Relaxed structures: P63/mmc NbSe2(0001) on I-42d AgAlSe2(110)

14 cells of NbSe2(0001) on 3 of AgAlSe2(110), with [11-20] along [1-11]; the film is strained by −0.7% and −4.7% in the plane and +1.9% along its normal. The learned potential PET-MAD placed the film on the substrate, for up to three pairs of terminations. DFT then relaxed up to 6 Å on each side of the interface, with the rest of the substrate held and the rest of the film rigid, and the same atoms of each slab alone.

The interface (27 Ag, 27 Al, 28 Nb and 110 Se atoms), relaxed in r2SCAN+rVV10:
192
Lattice="6.8866 0 0 1.785 20.0199 0 0 0 43.2" pbc="T T F"
Se 0.319 2.667 6.53
Se 5.505 9.34 6.53
Se 3.804 16.014 6.53
Se 2.602 5.794 7.202
Se 7.788 12.468 7.202
Se 6.087 19.141 7.202
Ag 6.604 0.434 7.64
Ag 4.903 7.108 7.64
Ag 3.203 13.781 7.64
Al 2.09 3.531 7.679
Al 7.276 10.205 7.679
Al 5.575 16.878 7.679
Ag 6.363 3.204 8.942
Ag 4.662 9.877 8.942
Ag 2.962 16.551 8.942
Se 3.682 2.456 9.068
Se 1.981 9.13 9.068
Se 7.167 15.803 9.068
Al 3.422 0.069 9.188
Al 1.721 6.742 9.188
Al 6.907 13.415 9.188
Se 6.376 5.883 9.412
Se 4.675 12.556 9.412
Se 2.975 19.229 9.412
Se 2.892 5.981 11.157
Se 1.191 12.654 11.157
Se 6.377 19.328 11.157
Ag 2.584 3.347 11.316
Al 5.172 6.665 11.318
Ag 7.77 10.02 11.316
Al 3.472 13.338 11.318
Ag 6.07 16.694 11.316
Al 8.658 20.012 11.318
Se 7.001 2.384 11.432
Se 5.301 9.058 11.432
Se 3.6 15.731 11.432
Se 6.165 5.717 13.265
Se 4.464 12.391 13.265
Se 2.764 19.064 13.265
Ag 3.443 0 13.419
Al 6.036 3.337 13.419
Ag 1.743 6.673 13.419
Al 4.336 10.01 13.419
Ag 6.929 13.347 13.419
Al 2.635 16.683 13.419
Se 3.761 2.624 13.573
Se 2.06 9.297 13.573
Se 7.247 15.971 13.573
Se 0.318 2.624 15.378
Se 5.504 9.297 15.378
Se 3.803 15.971 15.378
Ag 0 0 15.532
Al 2.593 3.337 15.532
Ag 5.186 6.673 15.532
Al 0.893 10.01 15.532
Ag 3.485 13.347 15.532
Al 6.079 16.683 15.532
Se 2.722 5.717 15.686
Se 7.908 12.391 15.686
Se 6.207 19.064 15.686
Se 3.572 2.381 17.491
Se 1.871 9.054 17.491
Se 7.057 15.727 17.491
Al 3.443 0 17.645
Ag 6.036 3.337 17.645
Al 1.743 6.673 17.645
Ag 4.336 10.01 17.645
Al 6.929 13.347 17.645
Ag 2.635 16.683 17.645
Se 6.354 5.961 17.799
Se 4.654 12.634 17.799
Se 2.953 19.307 17.799
Se 2.95 5.894 19.542
Se 6.448 19.176 19.535
Se 1.215 12.686 19.616
Al 5.196 6.701 19.733
Ag 2.549 3.25 19.787
Ag 0.916 10.07 19.757
Al 3.509 13.383 19.761
Al 1.798 19.982 19.777
Se 6.949 2.356 19.924
Se 5.327 9.078 19.895
Se 3.659 15.762 19.937
Ag 6.234 16.501 20.001
Se 6.162 5.718 21.671
Se 4.435 12.39 21.723
Se 2.817 19.046 21.732
Al 4.276 10.005 21.844
Ag 5.394 19.715 21.832
Al 5.925 3.338 21.864
Ag 1.897 6.294 21.896
Se 2.066 9.054 21.916
Se 3.698 2.473 22.043
Ag 7.002 13.079 22.004
Al 2.715 16.651 21.968
Se 7.364 15.83 22.321
Al 2.24 3.822 23.307
Al 7.509 10.335 23.253
Ag 6.603 0.266 23.626
Ag 4.761 6.883 23.553
Se 5.414 9.415 23.849
Se 7.061 2.826 23.886
Se 3.911 15.989 23.92
Ag 3.4 13.413 24.013
Al 6.073 16.968 24.025
Se 2.566 5.838 24.334
Se 7.956 12.315 24.267
Se 6.131 19.254 24.251
Se 4.593 13.752 26.936
Se 6.344 16.664 26.927
Se 2.878 16.668 26.993
Se 4.605 2.416 27.115
Se 1.173 8.047 27.128
Se 2.905 10.901 27.108
Se 6.343 10.897 27.105
Se 8.086 13.788 27.082
Se 4.647 19.603 27.114
Se 8.091 19.621 27.053
Se 1.18 2.419 27.237
Se 6.351 5.228 27.222
Se 4.616 8.052 27.227
Se 2.896 5.218 27.32
Nb 6.289 14.69 28.649
Nb 4.647 11.927 28.75
Nb 2.953 14.74 28.706
Nb 4.566 17.592 28.663
Nb 8.131 17.681 28.664
Nb 1.125 0.416 28.83
Nb 4.582 0.467 28.811
Nb 1.156 11.829 28.774
Nb 2.973 3.258 28.936
Nb 6.263 3.266 28.891
Nb 4.636 6.121 28.936
Nb 1.177 6.199 28.925
Nb 2.82 9.018 28.851
Nb 6.408 9.015 28.858
Se 6.352 16.665 30.272
Se 4.636 13.844 30.435
Se 8.058 13.856 30.373
Se 2.899 16.672 30.387
Se 1.156 2.328 30.546
Se 4.615 8.127 30.525
Se 2.915 11.001 30.468
Se 6.329 10.992 30.492
Se 4.663 19.47 30.455
Se 8.076 19.475 30.484
Se 4.626 2.312 30.617
Se 2.882 5.213 30.616
Se 6.355 5.202 30.597
Se 1.175 8.121 30.604
Se 2.9 1.457 33.543
Se 6.344 1.457 33.543
Se 1.188 4.317 33.543
Se 4.631 4.317 33.543
Se 2.919 7.177 33.543
Se 6.362 7.177 33.543
Se 1.206 10.037 33.543
Se 4.649 10.037 33.543
Se 2.937 12.897 33.543
Se 6.38 12.897 33.543
Se 4.667 15.757 33.543
Se 8.111 15.757 33.543
Se 2.955 18.617 33.543
Se 6.398 18.617 33.543
Nb 1.177 0.526 35.226
Nb 4.62 0.526 35.226
Nb 2.907 3.386 35.226
Nb 6.351 3.386 35.226
Nb 1.195 6.246 35.226
Nb 4.638 6.246 35.226
Nb 2.925 9.106 35.226
Nb 6.369 9.106 35.226
Nb 1.213 11.966 35.226
Nb 4.656 11.966 35.226
Nb 2.944 14.826 35.226
Nb 6.387 14.826 35.226
Nb 4.674 17.686 35.226
Nb 8.117 17.686 35.226
Se 2.902 1.46 36.93
Se 6.346 1.46 36.93
Se 1.19 4.321 36.93
Se 4.633 4.321 36.93
Se 2.921 7.181 36.93
Se 6.364 7.181 36.93
Se 1.208 10.04 36.93
Se 4.651 10.04 36.93
Se 2.939 12.9 36.93
Se 6.382 12.9 36.93
Se 4.669 15.761 36.93
Se 8.113 15.761 36.93
Se 2.957 18.62 36.93
Se 6.4 18.62 36.93

The strained slab of P63/mmc NbSe2(0001) alone (28 Nb and 56 Se atoms), relaxed in r2SCAN+rVV10:
84
Lattice="6.8866 0 0 1.785 20.0199 0 0 0 23.04" pbc="T T F"
Se 1.178 2.306 6.633
Se 4.621 2.308 6.639
Se 2.909 5.168 6.635
Se 6.351 5.167 6.634
Se 1.196 8.027 6.638
Se 4.639 8.026 6.633
Se 2.926 10.887 6.634
Se 6.37 10.888 6.636
Se 4.658 13.747 6.636
Se 8.1 13.748 6.635
Se 2.945 16.608 6.638
Se 6.388 16.607 6.633
Se 4.675 19.467 6.636
Se 8.119 19.466 6.636
Nb 1.169 0.378 8.333
Nb 4.612 0.373 8.333
Nb 2.895 3.237 8.333
Nb 6.349 3.237 8.332
Nb 1.186 6.091 8.332
Nb 4.631 6.097 8.332
Nb 2.921 8.956 8.332
Nb 6.358 8.956 8.332
Nb 1.207 11.818 8.332
Nb 4.647 11.814 8.332
Nb 2.935 14.676 8.333
Nb 6.38 14.676 8.333
Nb 4.671 17.535 8.333
Nb 8.105 17.534 8.333
Se 1.177 2.311 10.017
Se 4.62 2.313 10.011
Se 2.908 5.172 10.015
Se 6.35 5.172 10.015
Se 1.195 8.032 10.011
Se 4.638 8.031 10.016
Se 2.925 10.891 10.015
Se 6.369 10.892 10.013
Se 4.656 13.751 10.014
Se 8.099 13.752 10.015
Se 2.944 16.612 10.013
Se 6.387 16.611 10.017
Se 4.674 19.471 10.015
Se 8.118 19.471 10.014
Se 2.901 1.418 12.996
Se 6.344 1.418 12.996
Se 1.188 4.278 12.996
Se 4.631 4.278 12.996
Se 2.919 7.138 12.996
Se 6.362 7.138 12.996
Se 1.206 9.998 12.996
Se 4.65 9.998 12.996
Se 2.937 12.858 12.996
Se 6.38 12.858 12.996
Se 4.668 15.718 12.996
Se 8.111 15.718 12.996
Se 2.955 18.578 12.996
Se 6.399 18.578 12.996
Nb 1.177 0.487 14.678
Nb 4.62 0.487 14.678
Nb 2.908 3.347 14.678
Nb 6.351 3.347 14.678
Nb 1.195 6.207 14.678
Nb 4.638 6.207 14.678
Nb 2.926 9.067 14.678
Nb 6.369 9.067 14.678
Nb 1.213 11.927 14.678
Nb 4.657 11.927 14.678
Nb 2.944 14.787 14.678
Nb 6.387 14.787 14.678
Nb 4.675 17.647 14.678
Nb 8.118 17.647 14.678
Se 2.903 1.421 16.382
Se 6.346 1.421 16.382
Se 1.19 4.281 16.382
Se 4.634 4.281 16.382
Se 2.921 7.141 16.382
Se 6.364 7.141 16.382
Se 1.208 10.001 16.382
Se 4.652 10.001 16.382
Se 2.939 12.861 16.382
Se 6.382 12.861 16.382
Se 4.67 15.721 16.382
Se 8.113 15.721 16.382
Se 2.957 18.581 16.382
Se 6.401 18.581 16.382
